Relaxed structures from a DFT study of interstitial H in amorphous InGaZnO4 of low density (4.75 g/cm³)

They can include metastable forms and reference structures, such as a clean host or a free molecule. Learned potentials proposed many of the starting structures, and made any amorphous part.

A periodic cell (24 Ga, 1 H, 24 In, 96 O and 24 Zn atoms, charge +1), relaxed in r2SCAN:
169
Lattice="13.6523 0 0 0 13.6523 0 0 0 13.6523" pbc="T T T"
In 5.716 2.53 0.014
O 0.566 0.517 0.077
In 10.981 9.633 0.061
Zn 7.863 5.09 0.155
O 6.2 0.558 0.341
O 11.414 7.688 0.489
In 12.726 12.832 0.452
O 9.742 5.037 0.612
O 1.844 6.395 0.565
O 12.576 10.757 0.694
In 2.065 1.772 0.767
O 8.872 9.605 0.763
O 7.573 6.972 1.069
O 6.686 3.955 1.163
Ga 0.64 5.131 1.165
In 5.39 7.709 1.166
Zn 9.405 13.499 1.198
Ga 7.489 10.772 1.305
O 1.811 3.734 1.414
O 3.561 8.743 1.437
O 4.119 2.024 1.477
O 11.271 13.633 1.71
Zn 4.995 0.152 1.783
Ga 2.064 7.729 1.818
O 0.465 8.588 1.798
O 3.714 12.44 2.086
O 6.154 9.869 2.238
O 8.332 12.075 2.201
Ga 13.631 10.354 2.278
Ga 9.873 4.919 2.412
In 12.303 7.609 2.401
In 4.05 10.441 2.51
O 13.578 12.31 2.544
O 13.363 5.783 2.622
Zn 8.433 7.171 2.737
O 8.963 0.996 2.764
O 1.702 1.311 2.855
Zn 10.718 1.686 2.879
Ga 6.47 4.381 2.9
O 10.459 6.623 3.04
O 1.826 10.643 2.999
In 1.899 12.907 3.032
In 3.279 3.274 3.084
O 10.787 3.573 3.12
O 5.559 7.415 3.241
O 6.173 0.289 3.334
O 4.696 4.855 3.301
O 8.127 5.217 3.34
O 12.255 9.587 3.353
O 2.367 6.801 3.451
Zn 12.046 13.046 3.485
Ga 7.903 13.338 3.474
Zn 6.716 8.969 3.863
Ga 4.132 6.533 4.01
O 12.27 1.323 4.061
In 0.443 2.34 4.245
O 6.809 3.2 4.306
O 8.467 8.102 4.345
O 1.813 3.914 4.378
Ga 5.85 1.647 4.466
In 0.686 5.724 4.472
O 3.902 9.993 4.637
O 4.046 2.036 4.667
Ga 2.178 10.594 4.841
Zn 11.217 3.844 4.951
In 10.348 7.08 5.118
O 2.22 12.456 5.081
O 12.485 7.245 5.165
Zn 12.738 9.381 5.154
O 8.143 12.753 5.189
O 11.429 12.667 5.321
O 13.072 3.979 5.353
In 7.899 4.627 5.503
O 4.052 7.175 5.744
O 6.43 9.426 5.709
O 9.971 5.089 5.837
O 0.973 9.69 5.776
O 0.54 1.118 5.975
Ga 4.674 8.97 6.006
Ga 9.751 12.357 6.002
In 12.152 0.806 6.246
O 5.862 0.976 6.191
Zn 7.623 7.883 6.218
H 9.92 1.844 6.332
O 10.723 2.406 6.301
Ga 4.193 1.806 6.532
O 0.991 5.973 6.568
O 6.939 6.106 6.586
Ga 1.683 13.435 6.552
O 9.529 7.914 6.798
Zn 0.45 4.057 6.945
O 12.309 9.379 7.045
O 9.539 10.882 7.042
In 7.413 0.07 7.12
O 9.501 0.231 7.131
O 8.18 3.423 7.188
O 4.969 3.284 7.283
In 13.085 7.342 7.256
Zn 7.688 10.242 7.312
O 2.914 0.879 7.42
In 2.706 7.207 7.448
Zn 10.031 3.889 7.593
O 3.919 8.995 7.676
O 0.84 12.299 7.694
In 0.659 10.184 7.825
O 6.846 11.914 7.902
Ga 6.633 3.065 8.097
O 7.03 8.627 8.212
O 1.053 8.185 8.262
O 12.259 0.854 8.382
In 11.141 10.517 8.405
O 11.572 6.661 8.541
Ga 9.924 7.536 8.494
O 0.766 3.277 8.592
In 6.767 6.481 8.64
Zn 10.35 0.415 8.819
O 7.038 1.42 8.807
Zn 4.173 4.263 8.753
O 2.955 5.678 8.79
Zn 1.987 1.655 9.02
O 11.268 3.823 9.005
Zn 5.229 9.009 9.164
O 6.2 4.449 9.325
Zn 12.718 2.518 9.403
O 8.784 6.354 9.362
O 13.06 10.725 9.374
O 10.105 9.07 9.488
O 10.937 12.307 9.517
In 13.184 12.785 9.453
Zn 1.443 4.942 9.611
O 3.379 2.786 9.752
Ga 11.678 5.373 9.888
In 6.445 11.841 9.859
O 5.433 7.232 10.02
O 0.939 0.452 10.185
O 5.051 10.457 10.441
O 9.735 0.883 10.543
O 13.404 5.348 10.47
In 7.802 1.402 10.753
O 7.794 10.653 10.946
Ga 9.291 9.689 10.998
Ga 8.987 6.324 11.19
O 6.623 13.384 11.198
Zn 6.238 4.247 11.252
O 13.229 2.589 11.365
O 10.689 5.71 11.429
Ga 3.118 3.059 11.502
In 10.442 12.789 11.557
O 1.964 4.556 11.761
Zn 5.661 6.997 11.836
Ga 0.425 0.989 11.899
Ga 0.09 4.259 11.936
O 7.442 5.718 11.982
O 9.075 8.054 11.962
Zn 6.075 10.178 12.031
O 10.494 10.663 12.009
O 12.459 13.263 11.989
O 7.166 2.777 12.081
O 4.593 3.766 12.343
O 2.267 1.725 12.355
Ga 7.093 13.018 12.946
O 6.312 8.557 12.998
O 8.944 13.228 13.028
Zn 3.131 5.513 13.079
Zn 11.278 5.876 13.338
O 4.761 6.371 13.372
O 13.011 4.87 13.493
Ga 8.07 8.236 13.487
O 6.506 11.387 13.522

A periodic cell (24 Ga, 1 H, 24 In, 96 O and 24 Zn atoms, charge +1), relaxed in HSE06:
169
Lattice="13.6523 0 0 0 13.6523 0 0 0 13.6523" pbc="T T T"
In 5.728 2.526 0.007
O 0.607 0.483 0.082
In 10.982 9.647 0.059
Zn 7.869 5.088 0.16
O 6.17 0.555 0.32
O 11.418 7.71 0.492
In 12.74 12.842 0.476
O 9.747 5.048 0.621
O 1.811 6.4 0.578
O 12.562 10.772 0.703
In 2.058 1.781 0.78
O 8.872 9.61 0.763
O 7.561 6.977 1.062
In 5.372 7.708 1.144
O 6.684 3.946 1.161
Ga 0.624 5.125 1.177
Zn 9.415 13.486 1.209
Ga 7.487 10.775 1.308
O 3.552 8.744 1.439
O 4.107 2.037 1.478
O 1.761 3.715 1.465
O 11.284 13.638 1.715
Zn 4.99 0.158 1.792
Ga 2.051 7.736 1.823
O 0.457 8.593 1.802
O 3.718 12.427 2.095
O 6.147 9.885 2.238
O 8.327 12.072 2.209
Ga 13.622 10.354 2.277
Ga 9.88 4.92 2.416
In 12.296 7.621 2.402
In 4.047 10.434 2.51
O 13.365 5.806 2.634
O 13.583 12.304 2.556
Zn 8.43 7.15 2.735
O 8.977 0.981 2.776
O 1.704 1.287 2.857
Zn 10.729 1.692 2.858
Ga 6.475 4.367 2.898
O 10.461 6.622 3.043
O 1.822 10.641 2.994
In 1.905 12.893 3.023
In 3.289 3.269 3.091
O 10.793 3.574 3.112
O 5.541 7.416 3.207
O 6.189 0.304 3.331
O 4.703 4.845 3.302
O 8.13 5.202 3.336
O 2.369 6.783 3.437
O 12.254 9.582 3.351
Zn 12.053 13.054 3.495
Ga 7.91 13.333 3.484
Zn 6.706 8.966 3.856
Ga 4.133 6.528 3.995
O 12.281 1.33 4.062
In 0.461 2.319 4.242
O 6.812 3.204 4.315
O 8.453 8.086 4.34
O 1.827 3.89 4.388
Ga 5.864 1.647 4.473
In 0.71 5.692 4.454
O 3.89 9.987 4.629
O 4.065 2.041 4.671
Ga 2.173 10.597 4.832
Zn 11.229 3.829 4.945
In 10.326 7.074 5.118
O 2.23 12.454 5.068
O 12.438 7.27 5.19
Zn 12.726 9.383 5.161
O 8.15 12.757 5.199
O 13.088 3.96 5.33
O 11.421 12.691 5.338
In 7.901 4.625 5.506
O 4.038 7.174 5.725
O 6.413 9.414 5.702
O 9.968 5.078 5.816
O 0.959 9.72 5.771
O 0.547 1.093 5.96
Ga 4.662 8.964 5.997
Ga 9.75 12.371 6.025
In 12.168 0.815 6.238
O 5.87 0.967 6.191
Zn 7.61 7.882 6.217
O 10.729 2.39 6.306
H 9.935 1.822 6.352
Ga 4.204 1.796 6.532
O 0.972 5.986 6.533
Ga 1.701 13.425 6.542
O 6.945 6.095 6.592
O 9.521 7.901 6.798
Zn 0.473 4.069 6.923
In 7.404 0.066 7.135
O 9.479 0.239 7.15
O 12.308 9.396 7.064
O 9.552 10.904 7.076
O 8.178 3.432 7.187
In 13.07 7.354 7.244
O 4.974 3.264 7.294
Zn 7.691 10.254 7.33
O 2.916 0.878 7.413
In 2.697 7.199 7.429
Zn 10.034 3.884 7.584
O 3.905 8.976 7.661
O 0.878 12.287 7.692
In 0.66 10.178 7.819
O 6.842 11.924 7.926
Ga 6.64 3.071 8.098
O 1.049 8.181 8.226
O 7.018 8.629 8.198
O 12.276 0.848 8.367
In 11.157 10.523 8.431
O 11.577 6.677 8.546
Ga 9.928 7.553 8.495
O 0.753 3.272 8.572
In 6.777 6.49 8.636
O 2.938 5.665 8.747
Zn 10.372 0.395 8.82
O 7.043 1.429 8.81
Zn 4.181 4.263 8.754
Zn 1.987 1.652 9.024
O 11.261 3.838 9.009
Zn 5.206 8.999 9.161
O 6.207 4.454 9.318
Zn 12.712 2.529 9.402
O 8.781 6.384 9.367
O 13.089 10.736 9.368
In 13.22 12.786 9.414
O 10.107 9.083 9.494
O 10.989 12.311 9.539
Zn 1.45 4.911 9.608
O 3.339 2.82 9.764
Ga 11.681 5.386 9.889
In 6.427 11.829 9.87
O 5.438 7.221 10.005
O 0.934 0.442 10.202
O 5.035 10.456 10.442
O 9.727 0.857 10.539
O 13.405 5.334 10.47
In 7.808 1.384 10.744
O 7.77 10.622 10.926
Ga 9.282 9.691 11.004
Zn 6.274 4.216 11.241
Ga 8.986 6.336 11.19
O 6.639 13.37 11.192
O 13.235 2.585 11.372
O 10.687 5.729 11.423
Ga 3.126 3.069 11.522
In 10.46 12.803 11.572
O 1.965 4.568 11.765
Zn 5.686 7.006 11.826
Ga 0.421 0.982 11.915
Ga 0.088 4.255 11.938
O 7.448 5.713 11.978
O 9.06 8.059 11.967
Zn 6.06 10.184 12.04
O 10.472 10.67 12.018
O 7.195 2.75 12.078
O 12.438 13.292 12.055
O 4.631 3.727 12.32
O 2.247 1.76 12.374
Ga 7.098 13.026 12.946
Zn 3.077 5.609 13.029
O 6.31 8.56 13.004
O 8.947 13.227 13.034
Zn 11.279 5.888 13.335
O 4.725 6.4 13.34
O 13.012 4.868 13.493
Ga 8.065 8.245 13.495
O 6.522 11.393 13.519

A periodic cell (24 Ga, 24 In, 96 O and 24 Zn atoms), relaxed in r2SCAN:
168
Lattice="13.6523 0 0 0 13.6523 0 0 0 13.6523" pbc="T T T"
In 5.694 2.519 0.009
O 0.58 0.465 0.065
In 10.963 9.616 0.063
Zn 7.843 5.087 0.169
O 6.171 0.543 0.332
In 12.71 12.809 0.443
O 1.827 6.393 0.543
O 11.425 7.676 0.464
O 9.72 5.044 0.615
O 12.573 10.731 0.675
In 2.045 1.76 0.76
O 8.849 9.596 0.767
Ga 0.625 5.123 1.144
O 7.537 6.974 1.062
O 6.661 3.941 1.162
In 5.366 7.702 1.158
Zn 9.396 13.501 1.18
Ga 7.469 10.772 1.303
O 1.817 3.736 1.367
O 3.541 8.742 1.424
O 4.104 2.01 1.469
O 11.247 13.581 1.685
Zn 4.986 0.15 1.798
Ga 2.051 7.716 1.806
O 0.459 8.583 1.792
O 3.704 12.437 2.094
O 6.13 9.875 2.235
O 8.307 12.084 2.187
Ga 13.619 10.347 2.268
Ga 9.873 4.932 2.422
In 12.296 7.604 2.389
In 4.027 10.432 2.515
O 13.566 12.295 2.525
O 13.367 5.788 2.6
O 8.945 1.011 2.726
Zn 8.41 7.171 2.729
O 1.689 1.311 2.847
Zn 10.673 1.72 2.937
Ga 6.471 4.373 2.907
O 10.436 6.665 2.998
O 1.815 10.637 2.997
In 1.875 12.907 3.02
In 3.277 3.251 3.073
O 10.824 3.608 3.11
O 5.53 7.421 3.235
O 6.176 0.305 3.334
O 4.691 4.842 3.296
O 8.113 5.224 3.312
O 12.244 9.585 3.341
O 2.361 6.786 3.435
Zn 12.022 13.038 3.465
Ga 7.906 13.35 3.467
Zn 6.692 8.973 3.857
O 12.264 1.301 3.984
Ga 4.121 6.515 4.006
In 0.404 2.333 4.246
O 6.813 3.206 4.323
O 1.818 3.888 4.349
O 8.439 8.125 4.328
Ga 5.861 1.652 4.484
In 0.688 5.703 4.457
O 3.879 10 4.644
O 4.05 2.015 4.656
Ga 2.154 10.603 4.843
Zn 11.197 3.855 4.994
In 10.325 7.108 5.09
O 12.469 7.257 5.146
Zn 12.726 9.366 5.144
O 2.168 12.464 5.072
O 8.145 12.757 5.175
O 13.098 4.041 5.284
O 11.407 12.652 5.293
In 7.935 4.618 5.526
O 9.935 5.158 5.73
O 4.023 7.163 5.737
O 6.398 9.413 5.706
O 0.961 9.676 5.771
O 0.432 1.105 5.977
Ga 4.645 8.956 6.003
Ga 9.745 12.317 5.994
In 11.988 0.86 6.229
O 5.856 0.968 6.205
Zn 7.603 7.867 6.205
O 10.8 2.483 6.259
Ga 4.163 1.775 6.519
Ga 1.591 13.441 6.536
O 0.976 5.963 6.564
O 6.902 6.097 6.572
O 9.503 7.916 6.794
Zn 0.379 4.02 6.921
O 12.292 9.358 7.039
O 9.527 10.817 7.001
In 7.448 0.09 7.109
O 9.516 0.116 7.185
O 8.118 3.433 7.229
In 13.053 7.312 7.243
O 4.915 3.257 7.288
Zn 7.667 10.23 7.297
O 2.851 0.877 7.386
In 2.669 7.19 7.439
Zn 9.996 3.459 7.654
O 3.885 8.978 7.672
O 0.842 12.268 7.703
In 0.635 10.16 7.821
O 6.846 11.92 7.876
Ga 6.575 3.047 8.106
O 6.995 8.622 8.203
O 1.017 8.162 8.263
O 12.247 0.806 8.412
In 11.111 10.487 8.394
O 11.545 6.607 8.528
Ga 9.902 7.493 8.477
O 0.719 3.265 8.574
In 6.736 6.466 8.624
Zn 4.123 4.252 8.749
Zn 10.348 0.371 8.844
O 7.015 1.407 8.816
O 2.917 5.674 8.802
Zn 1.946 1.639 9.002
O 11.188 3.721 9.102
Zn 5.208 9 9.153
O 6.139 4.441 9.328
Zn 12.687 2.47 9.415
O 8.739 6.357 9.37
O 13.035 10.701 9.368
In 13.167 12.76 9.44
O 10.1 9.026 9.486
O 10.897 12.25 9.542
Zn 1.391 4.926 9.586
O 3.337 2.767 9.742
In 6.447 11.831 9.83
Ga 11.619 5.313 9.875
O 5.412 7.226 10.015
O 0.941 0.414 10.182
O 5.04 10.459 10.421
O 13.354 5.308 10.455
O 9.724 0.866 10.559
In 7.791 1.382 10.754
O 7.784 10.633 10.925
Ga 9.281 9.666 10.983
Zn 6.212 4.238 11.25
Ga 8.955 6.314 11.191
O 6.604 13.363 11.188
O 13.232 2.552 11.374
O 10.654 5.699 11.425
Ga 3.089 3.046 11.493
In 10.425 12.763 11.565
O 1.935 4.539 11.752
Zn 5.636 6.984 11.83
Ga 0.429 0.952 11.892
Ga 0.063 4.234 11.925
O 7.412 5.703 11.988
O 9.047 8.043 11.963
Zn 6.065 10.17 12.008
O 10.467 10.639 12.016
O 12.447 13.239 11.982
O 7.133 2.759 12.07
O 4.562 3.756 12.341
O 2.268 1.698 12.352
Ga 7.067 13.005 12.938
O 6.283 8.553 12.985
O 8.916 13.217 13.017
Zn 3.116 5.474 13.085
Zn 11.254 5.863 13.329
O 4.737 6.36 13.369
O 12.989 4.855 13.481
Ga 8.039 8.237 13.482
O 6.491 11.37 13.509

A periodic cell (24 Ga, 1 H, 24 In, 96 O and 24 Zn atoms, charge -1), relaxed in r2SCAN:
169
Lattice="13.6523 0 0 0 13.6523 0 0 0 13.6523" pbc="T T T"
Zn 7.879 5.084 0.161
In 12.842 12.779 0.213
O 6.162 0.556 0.277
O 13.005 10.699 0.358
In 11.129 9.685 0.484
O 9.764 4.988 0.588
O 1.733 6.532 0.612
O 11.531 7.663 0.602
In 2.085 1.862 0.77
O 8.868 9.596 0.892
O 7.576 6.958 1.05
O 6.689 3.92 1.148
Ga 0.618 5.169 1.186
In 5.412 7.723 1.178
Zn 9.462 13.426 1.165
Ga 7.494 10.79 1.367
O 4.136 2.036 1.488
O 1.831 3.797 1.466
O 3.575 8.728 1.529
O 11.36 13.575 1.496
Zn 5.057 0.175 1.798
Ga 2.104 7.702 1.975
Ga 0.042 10.351 2.095
O 3.778 12.477 2.132
O 0.538 8.544 2.257
O 6.125 9.894 2.283
O 8.374 12.057 2.3
Ga 9.9 4.811 2.387
O 13.624 12.311 2.356
O 9.03 1.012 2.63
In 12.298 7.559 2.594
In 4.04 10.461 2.582
O 13.404 5.73 2.709
Zn 8.435 7.078 2.72
O 11.939 9.721 2.681
O 1.623 1.313 2.811
Zn 10.819 1.559 2.858
Ga 6.526 4.266 2.908
O 1.862 10.725 2.912
O 10.402 6.506 3.033
In 1.898 12.924 2.954
In 3.328 3.229 3.127
O 10.838 3.453 3.08
O 5.601 7.353 3.234
O 8.144 5.13 3.328
Zn 11.978 12.797 3.26
O 6.254 0.259 3.357
O 4.787 4.758 3.402
O 2.502 6.572 3.423
Ga 8.017 13.419 3.492
Zn 6.709 8.908 3.832
Ga 4.234 6.453 4.068
O 12.192 0.981 4.169
In 0.355 2.216 4.26
O 6.89 3.107 4.334
O 8.39 8.038 4.343
Ga 5.915 1.574 4.535
O 1.877 3.688 4.465
In 0.87 5.514 4.478
O 11.164 11.625 4.502
O 4.108 1.942 4.67
O 3.674 9.993 4.705
Ga 1.957 10.661 4.79
Zn 11.151 3.742 4.934
O 12.136 7.763 4.878
Zn 12.109 9.907 4.854
O 13.071 3.991 5.143
In 10.193 7.034 5.102
O 2.116 12.544 5.051
O 8.436 13.144 5.27
In 7.88 4.611 5.543
O 0.425 10.126 5.504
O 6.284 9.457 5.62
O 4.014 7.186 5.747
Ga 9.832 11.992 5.677
O 9.945 5.016 5.791
Ga 4.556 8.979 6.006
O 0.409 1.173 6.115
Zn 7.548 7.907 6.247
O 5.904 0.964 6.278
O 0.843 6.399 6.327
In 12.052 0.655 6.44
Ga 4.22 1.812 6.544
O 11.289 2.589 6.557
O 6.877 6.093 6.588
Ga 1.647 13.493 6.56
O 9.192 10.649 6.72
O 9.42 7.768 6.842
Zn 13.173 3.373 6.937
In 12.918 7.654 6.935
O 11.941 9.581 6.937
O 10.904 12.732 7.043
Zn 7.337 10.343 7.096
O 8.145 3.407 7.229
In 7.525 0.186 7.256
O 4.927 3.309 7.317
O 2.875 0.957 7.401
In 2.477 7.393 7.377
Zn 10.016 3.659 7.628
In 0.165 10.465 7.628
H 9.155 0.857 7.658
O 3.85 9.021 7.689
O 0.826 12.434 7.785
O 6.848 12.024 7.91
O 0.84 8.552 8.025
O 6.908 8.668 8.11
Ga 6.589 3.122 8.156
In 10.676 10.712 8.263
O 11.635 6.719 8.43
O 0.435 3.14 8.513
Ga 9.967 7.554 8.52
Zn 4.138 4.491 8.649
O 2.782 5.786 8.601
O 12.132 0.785 8.716
In 6.771 6.571 8.656
Zn 10.21 0.133 8.791
Zn 1.882 1.779 8.908
O 6.916 1.53 8.96
O 11.18 3.882 9.119
Zn 1.33 4.747 9.207
Zn 5.178 9.088 9.171
O 12.546 11.082 9.224
O 6.127 4.556 9.301
O 8.774 6.421 9.41
O 10.141 9.073 9.528
O 9.587 12.002 9.626
Zn 12.436 2.472 9.658
O 2.969 3.223 9.681
In 13.267 12.918 9.66
Ga 11.758 5.47 9.818
In 7.193 11.627 9.877
O 5.422 7.295 10.051
O 1.164 0.494 10.217
O 5.388 10.57 10.348
O 13.503 5.359 10.365
O 9.895 0.907 10.57
In 7.936 1.368 10.779
O 6.861 13.263 11.141
Zn 6.385 4.219 11.187
Ga 9.059 6.31 11.221
Ga 9.572 9.593 11.189
O 7.955 10.362 11.31
O 13.359 2.674 11.422
O 10.798 5.769 11.401
Ga 3.143 3.291 11.48
In 10.338 12.662 11.554
Ga 0.762 1.202 11.849
O 12.407 13.114 11.763
Ga 0.151 4.411 11.918
Zn 5.718 6.995 11.853
O 1.998 4.657 12.02
O 7.482 5.711 11.975
O 7.288 2.772 12.088
O 9.22 7.955 12.107
Zn 6.086 10.187 12.054
O 4.743 3.744 12.191
O 10.646 10.605 12.284
O 2.488 1.847 12.368
Ga 7.08 12.985 12.932
O 6.325 8.559 13.041
O 8.926 13.172 13.046
Zn 3.066 5.742 13.164
Zn 11.289 5.961 13.36
O 4.771 6.375 13.392
O 13.02 4.922 13.487
Ga 8.106 8.281 13.515
O 0.65 0.559 13.586
In 5.738 2.531 13.591
O 6.474 11.396 13.604

A periodic cell (24 Ga, 1 H, 24 In, 96 O and 24 Zn atoms, charge -1), relaxed in HSE06:
169
Lattice="13.6523 0 0 0 13.6523 0 0 0 13.6523" pbc="T T T"
Zn 7.896 5.067 0.16
In 12.852 12.785 0.212
O 6.125 0.558 0.285
O 12.996 10.711 0.321
In 11.128 9.682 0.445
O 9.776 4.979 0.602
O 1.711 6.537 0.616
O 11.515 7.667 0.588
In 2.073 1.869 0.792
O 8.851 9.584 0.91
O 7.57 6.946 1.043
O 6.695 3.906 1.154
Ga 0.606 5.169 1.193
In 5.394 7.715 1.167
Zn 9.462 13.445 1.154
Ga 7.49 10.786 1.372
O 4.12 2.048 1.504
O 1.796 3.787 1.487
O 3.571 8.731 1.53
O 11.365 13.565 1.484
Zn 5.043 0.185 1.828
Ga 2.094 7.709 1.972
Ga 0.026 10.345 2.057
O 3.769 12.469 2.137
O 0.529 8.55 2.244
O 6.113 9.925 2.297
O 8.362 12.076 2.269
O 13.625 12.29 2.343
Ga 9.913 4.813 2.399
In 12.283 7.579 2.579
O 11.926 9.72 2.617
In 4.03 10.46 2.581
O 9.055 0.999 2.654
O 13.402 5.759 2.711
Zn 8.437 7.064 2.714
O 1.61 1.283 2.812
Zn 10.842 1.566 2.852
Ga 6.539 4.266 2.911
O 1.859 10.716 2.911
In 1.89 12.904 2.944
O 10.406 6.512 3.034
In 3.35 3.236 3.133
O 10.846 3.457 3.091
O 5.59 7.366 3.209
O 8.155 5.121 3.327
Zn 11.978 12.781 3.256
O 6.277 0.279 3.362
O 4.8 4.764 3.396
O 2.504 6.57 3.408
Ga 8.032 13.407 3.496
Zn 6.694 8.921 3.836
Ga 4.235 6.46 4.049
O 12.209 0.969 4.17
In 0.378 2.193 4.262
O 8.37 8.026 4.334
O 6.896 3.126 4.35
O 1.887 3.679 4.443
Ga 5.94 1.583 4.545
In 0.88 5.496 4.456
O 11.153 11.589 4.487
O 4.138 1.957 4.679
O 3.68 10.003 4.702
Ga 1.963 10.664 4.783
Zn 11.179 3.763 4.942
O 12.1 7.803 4.883
Zn 12.127 9.912 4.89
O 2.115 12.544 5.037
O 13.103 3.962 5.133
In 10.174 7.057 5.095
O 8.444 13.101 5.269
O 0.451 10.125 5.527
In 7.903 4.606 5.554
O 6.289 9.444 5.638
O 4.013 7.194 5.723
Ga 9.86 11.978 5.697
O 9.952 5.037 5.763
Ga 4.553 8.985 6.006
O 0.423 1.155 6.111
Zn 7.519 7.88 6.241
O 5.929 0.95 6.276
O 0.827 6.42 6.275
In 12.068 0.673 6.435
Ga 4.242 1.792 6.545
O 11.314 2.599 6.567
O 6.885 6.064 6.602
Ga 1.664 13.477 6.559
O 9.399 7.773 6.836
O 9.223 10.682 6.793
Zn 13.203 3.365 6.936
In 12.918 7.66 6.93
O 11.98 9.588 6.971
O 10.96 12.742 7.013
Zn 7.383 10.308 7.148
In 7.536 0.15 7.248
O 8.166 3.406 7.235
O 4.949 3.276 7.331
In 2.472 7.365 7.343
O 2.891 0.946 7.394
H 9.164 0.798 7.637
Zn 10.032 3.637 7.651
O 3.818 9.003 7.672
In 0.229 10.442 7.651
O 0.884 12.409 7.793
O 6.816 12.011 7.915
O 0.854 8.516 8.016
O 6.856 8.652 8.122
Ga 6.611 3.104 8.158
In 10.752 10.722 8.302
O 11.627 6.739 8.425
O 0.461 3.138 8.515
O 2.785 5.756 8.546
Ga 9.963 7.585 8.511
O 12.17 0.78 8.724
Zn 4.15 4.465 8.65
In 6.777 6.56 8.66
Zn 10.258 0.116 8.812
Zn 1.909 1.77 8.921
O 6.943 1.507 8.95
O 11.198 3.899 9.132
Zn 1.343 4.747 9.228
Zn 5.108 9.023 9.188
O 12.646 11.062 9.239
O 6.15 4.536 9.299
O 8.77 6.451 9.402
O 10.132 9.093 9.53
Zn 12.456 2.481 9.659
O 2.988 3.215 9.703
O 9.788 12.015 9.663
In 13.299 12.911 9.663
Ga 11.755 5.498 9.82
In 6.832 11.678 9.891
O 5.414 7.245 10.051
O 1.18 0.487 10.237
O 13.497 5.359 10.37
O 5.187 10.509 10.418
O 9.877 0.934 10.568
In 7.93 1.353 10.78
Ga 9.478 9.687 11.136
Zn 6.404 4.202 11.189
Ga 9.05 6.366 11.21
O 7.838 10.42 11.153
O 6.773 13.3 11.162
O 13.374 2.671 11.432
O 10.783 5.819 11.391
Ga 3.153 3.291 11.5
In 10.358 12.709 11.572
O 12.419 13.124 11.777
Ga 0.771 1.199 11.862
Ga 0.155 4.409 11.918
Zn 5.742 6.987 11.86
O 2.001 4.668 11.995
O 7.497 5.709 11.972
O 7.287 2.747 12.089
O 9.143 8.027 12.059
Zn 6.051 10.172 12.083
O 4.76 3.724 12.197
O 10.533 10.635 12.31
O 2.48 1.866 12.397
Ga 7.065 13.004 12.946
O 8.902 13.237 13.023
Zn 3.026 5.803 13.125
O 6.323 8.553 13.057
Zn 11.291 5.955 13.353
O 4.74 6.398 13.378
O 13.024 4.919 13.483
Ga 8.105 8.274 13.531
O 0.663 0.556 13.596
In 5.745 2.529 13.597
O 6.498 11.396 13.59
